Relaxed structures from a DFT study of HfF4 adsorbed on dried amorphous SiO2, with strained, exposed Si and 1.4 free OH per nm²

They can include metastable forms and reference structures, such as a clean host or a free molecule. Learned potentials proposed many of the starting structures, and made any amorphous part.

A slab (F4H8HfO58Si29), relaxed in r2SCAN+rVV10 with the first 34 atoms held:
100
Lattice="12.0481 0 0 -0.1842 12.0409 0 0 0 31" pbc="T T F"
H 6.495 8.504 5
H 1.397 2.37 5.221
H 5.891 4.253 5.189
H 11.44 11.547 5.236
O 0.269 11.591 5.618
O 0.771 2.226 5.933
O 8.161 3.645 6.092
H 10.633 4.226 6.212
Si 6.606 3.958 6.436
Si 6.571 8.685 6.449
Si 0.771 0.764 6.654
O 7.192 10.182 6.744
H 2.94 4.14 6.884
Si 9.444 3.98 7.027
O 5.941 2.668 7.147
O 7.549 7.546 7.092
O 5.076 8.57 7.086
O 2.237 0.405 7.21
O 6.488 5.182 7.481
O 9.145 0.083 7.704
O 11.695 0.874 7.784
O 9.067 5.368 7.81
O 3.884 10.753 7.875
O 9.703 2.679 7.951
Si 7.654 6.183 7.968
Si 7.948 10.878 8
Si 3.326 0.06 8.346
Si 10.2 1.178 8.301
Si 4.285 9.267 8.312
O 8.806 9.659 8.647
O 2.967 8.441 8.835
O 6.863 11.426 9.101
O 5.329 9.28 9.562
O 2.308 11.819 9.685
Si 3.005 4.285 8.364
O 3.095 5.878 8.531
Si 5.351 2.488 8.624
O 4.482 1.138 8.65
O 4.366 3.691 9.018
O 1.78 3.63 9.224
O 7.365 6.422 9.539
O 6.663 2.554 9.554
Si 2.882 7.039 9.605
O 10.402 1.025 9.888
Si 9.183 9.504 10.238
O 1.424 6.794 10.273
O 10.678 10.019 10.544
O 9.174 3.18 10.626
O 4.113 7.125 10.668
Si 7.129 11.606 10.691
Si 7.702 2.526 10.761
O 11.811 3.084 10.825
Si 1.365 3.286 10.768
O 9.027 7.985 10.761
O 8.082 0.961 11.017
Si 10.462 2.226 10.969
Si 7.724 7.043 10.984
Si 5.047 8.436 10.96
O 8.099 10.385 11.075
Si 2.043 0.267 11.174
O 2.092 1.907 11.244
O 6.472 7.936 11.512
O 0.343 11.823 11.47
O 1.705 4.605 11.697
Si 1.18 6.16 11.744
O 5.871 11.777 11.702
Si 11.367 10.633 11.887
O 6.985 3.155 12.042
O 4.295 9.374 12.026
O 8.02 5.925 12.104
O 11.689 6.207 12.274
O 2.845 11.625 12.271
O 10.423 1.52 12.447
O 0.229 9.441 12.527
O 1.956 7.231 12.715
O 10.153 11.122 12.852
F 10.141 4.119 12.951
Si 3.614 10.422 13.051
Si 6.3 0.036 13.323
Si 9.434 0.388 13.379
Si 1.215 8.517 13.421
Si 7.331 2.803 13.583
O 7.73 11.709 13.553
Si 8.148 5.799 13.722
Si 11.265 6.388 13.844
O 6.199 1.604 13.861
O 8.712 2.011 13.917
O 2.463 9.522 13.876
O 4.864 11.148 13.903
O 9.664 6.388 14.092
F 0.485 2.339 14.204
O 7.639 4.293 14.215
Hf 10.709 2.874 14.317
O 0.11 7.68 14.39
O 7.116 6.76 14.516
H 7.327 7.694 14.561
O 11.766 5.004 14.662
F 10.334 0.619 14.769
H 0.454 5.072 15.278
F 10.229 3.181 16.125

A slab (F4H8HfO58Si29), relaxed in r2SCAN+rVV10 with the first 34 atoms held:
100
Lattice="12.0481 0 0 -0.1842 12.0409 0 0 0 31" pbc="T T F"
H 6.495 8.504 5
H 1.397 2.37 5.221
H 5.891 4.253 5.189
H 11.44 11.547 5.236
O 0.269 11.591 5.618
O 0.771 2.226 5.933
O 8.161 3.645 6.092
H 10.633 4.226 6.212
Si 6.606 3.958 6.436
Si 6.571 8.685 6.449
Si 0.771 0.764 6.654
O 7.192 10.182 6.744
H 2.94 4.14 6.884
Si 9.444 3.98 7.027
O 5.941 2.668 7.147
O 7.549 7.546 7.092
O 5.076 8.57 7.086
O 2.237 0.405 7.21
O 6.488 5.182 7.481
O 9.145 0.083 7.704
O 11.695 0.874 7.784
O 9.067 5.368 7.81
O 3.884 10.753 7.875
O 9.703 2.679 7.951
Si 7.654 6.183 7.968
Si 7.948 10.878 8
Si 3.326 0.06 8.346
Si 10.2 1.178 8.301
Si 4.285 9.267 8.312
O 8.806 9.659 8.647
O 2.967 8.441 8.835
O 6.863 11.426 9.101
O 5.329 9.28 9.562
O 2.308 11.819 9.685
Si 3.041 4.282 8.364
O 3.104 5.875 8.539
Si 5.375 2.476 8.629
O 4.483 1.138 8.657
O 4.407 3.695 9.025
O 1.822 3.598 9.205
O 6.726 2.489 9.511
O 7.345 6.386 9.544
Si 2.87 7.036 9.611
O 10.392 1.057 9.887
Si 9.159 9.47 10.229
O 1.414 6.778 10.279
O 10.639 10.028 10.541
O 9.174 3.185 10.746
Si 1.385 3.297 10.748
O 4.107 7.122 10.67
O 9.017 7.941 10.684
Si 7.128 11.59 10.693
Si 7.702 2.503 10.776
O 11.822 3.14 10.766
Si 10.506 2.249 10.982
Si 7.719 7.012 10.99
Si 5.044 8.428 10.96
O 8.096 0.932 11.06
O 8.078 10.347 11.092
Si 2.028 0.268 11.164
O 2.072 1.903 11.256
O 0.31 11.846 11.429
O 6.473 7.928 11.509
O 1.76 4.598 11.673
O 5.86 11.751 11.693
Si 1.173 6.132 11.758
Si 11.36 10.651 11.847
O 6.857 3.119 11.982
O 4.278 9.367 12.019
O 8.028 5.92 12.129
O 11.695 6.083 12.314
O 2.801 11.606 12.269
O 10.557 1.525 12.422
O 0.212 9.497 12.52
O 1.912 7.251 12.702
O 10.108 11.161 12.853
Si 3.566 10.392 13.047
Si 6.23 0.01 13.314
Si 9.466 0.701 13.337
F 9.365 8.553 13.32
Si 1.156 8.516 13.419
Si 7.244 2.792 13.525
O 7.711 11.674 13.558
O 8.645 2.052 13.737
O 6.146 1.563 13.845
Si 8.145 5.727 13.755
Si 11.329 6.288 13.917
O 2.417 9.515 13.872
O 4.807 11.134 13.895
O 9.739 5.964 14.111
O 7.512 4.251 14.176
O 0.006 7.739 14.331
Hf 8.941 10.076 14.364
O 7.186 6.685 14.603
H 7.205 7.647 14.618
O 0.092 5.216 14.827
F 9.923 0.26 14.858
F 7.226 9.387 14.888
H 11.704 4.383 15.018
F 9.907 9.818 15.956

A slab (F4H8HfO58Si29), relaxed in r2SCAN+rVV10 with the first 34 atoms held:
100
Lattice="12.0481 0 0 -0.1842 12.0409 0 0 0 31" pbc="T T F"
H 6.495 8.504 5
H 1.397 2.37 5.221
H 5.891 4.253 5.189
H 11.44 11.547 5.236
O 0.269 11.591 5.618
O 0.771 2.226 5.933
O 8.161 3.645 6.092
H 10.633 4.226 6.212
Si 6.606 3.958 6.436
Si 6.571 8.685 6.449
Si 0.771 0.764 6.654
O 7.192 10.182 6.744
H 2.94 4.14 6.884
Si 9.444 3.98 7.027
O 5.941 2.668 7.147
O 7.549 7.546 7.092
O 5.076 8.57 7.086
O 2.237 0.405 7.21
O 6.488 5.182 7.481
O 9.145 0.083 7.704
O 11.695 0.874 7.784
O 9.067 5.368 7.81
O 3.884 10.753 7.875
O 9.703 2.679 7.951
Si 7.654 6.183 7.968
Si 7.948 10.878 8
Si 3.326 0.06 8.346
Si 10.2 1.178 8.301
Si 4.285 9.267 8.312
O 8.806 9.659 8.647
O 2.967 8.441 8.835
O 6.863 11.426 9.101
O 5.329 9.28 9.562
O 2.308 11.819 9.685
Si 2.908 4.283 8.392
Si 5.324 2.525 8.618
O 2.941 5.872 8.632
O 4.486 1.145 8.66
O 4.288 3.69 9.007
O 1.678 3.612 9.259
O 6.662 2.72 9.498
O 7.367 6.471 9.529
Si 2.837 7.07 9.69
O 10.383 1.032 9.891
Si 9.236 9.527 10.234
O 1.453 6.877 10.517
O 10.78 9.952 10.489
Si 7.667 2.611 10.73
O 4.12 7.145 10.699
Si 7.165 11.64 10.674
O 9.181 3.211 10.754
Si 1.307 3.272 10.826
O 9.022 8.022 10.796
O 8.001 1.046 10.902
Si 5.061 8.456 10.944
O 11.776 2.968 11.029
Si 7.701 7.088 10.982
Si 10.391 2.137 11.074
O 8.244 10.508 11.081
Si 2.095 0.295 11.17
O 2.117 1.923 11.259
O 6.491 8.026 11.512
O 0.408 11.799 11.462
O 1.682 4.581 11.747
O 5.875 11.76 11.657
Si 11.685 10.408 11.761
Si 1.122 6.114 11.925
O 4.318 9.448 11.944
O 6.872 3.191 11.979
O 7.848 5.938 12.085
O 0.791 9.284 12.072
O 11.596 6.033 12.319
O 2.935 11.715 12.266
O 10.17 1.323 12.475
Si 3.754 10.518 12.992
O 1.837 7.088 13.063
O 10.763 10.502 13.077
Si 6.248 0.122 13.253
Si 1.537 8.652 13.356
O 7.678 11.956 13.494
Si 6.988 2.91 13.563
Si 9.121 0.957 13.658
Si 7.885 5.624 13.691
O 5.941 1.654 13.763
Si 10.801 6.046 13.758
O 9.446 5.159 13.872
O 2.738 9.594 13.875
O 4.944 11.175 13.904
O 10.328 7.567 14.041
O 8.43 2.354 14.071
O 6.893 4.399 14.169
H 7.654 7.758 14.492
O 7.381 6.839 14.604
F 0.509 8.777 14.596
Hf 10.219 9.405 14.605
F 8.304 9.45 14.67
F 9.965 0.341 14.847
O 11.901 5.487 14.81
H 11.597 5.147 15.652
F 10.773 9.83 16.368

A slab (F4H8HfO58Si29), relaxed in r2SCAN+rVV10 with the first 34 atoms held:
100
Lattice="12.0481 0 0 -0.1842 12.0409 0 0 0 31" pbc="T T F"
H 6.495 8.504 5
H 1.397 2.37 5.221
H 5.891 4.253 5.189
H 11.44 11.547 5.236
O 0.269 11.591 5.618
O 0.771 2.226 5.933
O 8.161 3.645 6.092
H 10.633 4.226 6.212
Si 6.606 3.958 6.436
Si 6.571 8.685 6.449
Si 0.771 0.764 6.654
O 7.192 10.182 6.744
H 2.94 4.14 6.884
Si 9.444 3.98 7.027
O 5.941 2.668 7.147
O 7.549 7.546 7.092
O 5.076 8.57 7.086
O 2.237 0.405 7.21
O 6.488 5.182 7.481
O 9.145 0.083 7.704
O 11.695 0.874 7.784
O 9.067 5.368 7.81
O 3.884 10.753 7.875
O 9.703 2.679 7.951
Si 7.654 6.183 7.968
Si 7.948 10.878 8
Si 3.326 0.06 8.346
Si 10.2 1.178 8.301
Si 4.285 9.267 8.312
O 8.806 9.659 8.647
O 2.967 8.441 8.835
O 6.863 11.426 9.101
O 5.329 9.28 9.562
O 2.308 11.819 9.685
Si 2.874 4.248 8.374
O 2.888 5.849 8.525
Si 5.324 2.542 8.639
O 4.49 1.15 8.663
O 4.263 3.697 8.995
O 1.664 3.55 9.253
O 6.585 2.797 9.629
O 7.414 6.445 9.552
Si 2.859 7.024 9.606
O 10.248 1.008 9.896
Si 9.35 9.581 10.182
O 1.478 6.82 10.432
O 10.902 9.936 10.445
O 4.199 7.027 10.541
O 9.062 8.101 10.729
Si 7.188 11.585 10.664
Si 1.272 3.186 10.816
Si 7.525 2.634 10.93
O 9.075 3.145 10.89
Si 5.036 8.385 10.898
O 11.74 2.843 10.983
Si 7.779 7.149 10.954
O 8.463 10.66 11.001
O 7.701 1.046 11.078
Si 10.31 2.076 11.125
Si 2.143 0.232 11.21
O 2.121 1.867 11.291
O 6.489 8.009 11.48
O 0.464 11.743 11.554
O 1.65 4.517 11.713
O 5.999 11.232 11.687
Si 11.626 10.415 11.826
Si 1.286 6.101 11.88
O 4.143 9.208 11.94
O 6.789 3.241 12.229
O 8.135 6.185 12.194
O 0.587 9.234 12.294
O 3.01 11.601 12.271
O 10.019 1.171 12.446
O 11.847 6.214 12.533
O 2.176 7.087 12.854
O 10.469 10.729 12.933
Si 3.712 10.325 13.022
Si 6.244 11.666 13.257
F 10.728 3.522 13.446
Si 1.49 8.473 13.419
Si 9.454 11.932 13.372
O 7.864 11.501 13.529
O 6.038 1.141 13.623
H 6.666 8.063 13.561
Si 6.662 2.63 13.732
Si 8.404 6.701 13.732
O 9.88 7.411 13.789
O 2.607 9.527 13.944
O 5.029 10.76 13.903
Si 11.353 6.822 13.966
O 7.308 7.778 14.216
O 8.076 2.603 14.489
F 5.623 3.522 14.501
O 0.393 7.912 14.505
O 8.464 5.418 14.69
F 10.059 0.311 14.836
Hf 9.548 3.829 14.917
O 11.218 5.601 15.09
H 11.943 5.465 15.707
F 10.181 3.435 16.669
